Relaxed structures: Mn6Ge2P

In Mn6Ge2P, the spins of the Mn atoms were started parallel, alternating in sign from one plane of Mn to the next, or absent. Indices refer to the conventional cell of the ordered crystal (P-62m). The atoms, the lattice and the sizes of the moments relaxed in each state.

Mn6Ge2P (P-62m), spins ferromagnetic, relaxed in r2SCAN (VASP) (doubtful):
{"group": "P-62m", "cell": {"a": 6.395, "c": 3.392}, "sites": [["Ge", "2c", "1/3", "2/3", 0], ["Mn", "3f", 0, 0.2463, 0], ["Mn", "3g", 0, 0.6061, 0.5], ["P", "1b", 0, 0, 0.5]]}

Mn6Ge2P (P-62m), spins ferromagnetic, relaxed in SCAN+rVV10 (VASP) (doubtful):
{"group": "P-62m", "cell": {"a": 6.333, "c": 3.352}, "sites": [["Ge", "2c", "1/3", "2/3", 0], ["Mn", "3f", 0, 0.2478, 0], ["Mn", "3g", 0, 0.6078, 0.5], ["P", "1b", 0, 0, 0.5]]}

Mn6Ge2P (P-62m), no spin, relaxed in PBEsol (Quantum ESPRESSO):
{"group": "P-62m", "cell": {"a": 6.64, "c": 2.624}, "sites": [["Ge", "2c", "1/3", "2/3", 0], ["Mn", "3f", 0, 0.2944, 0], ["Mn", "3g", 0, 0.6512, 0.5], ["P", "1b", 0, 0, 0.5]]}

Mn6Ge2P (P-62m), no spin, relaxed in r2SCAN (VASP):
{"group": "P-62m", "cell": {"a": 6.612, "c": 2.671}, "sites": [["Ge", "2c", "1/3", "2/3", 0], ["Mn", "3f", 0, 0.2871, 0], ["Mn", "3g", 0, 0.6436, 0.5], ["P", "1b", 0, 0, 0.5]]}

Mn6Ge2P (P-62m), no spin, relaxed in SCAN+rVV10 (VASP):
{"group": "P-62m", "cell": {"a": 6.61, "c": 2.626}, "sites": [["Ge", "2c", "1/3", "2/3", 0], ["Mn", "3f", 0, 0.2947, 0], ["Mn", "3g", 0, 0.6503, 0.5], ["P", "1b", 0, 0, 0.5]]}
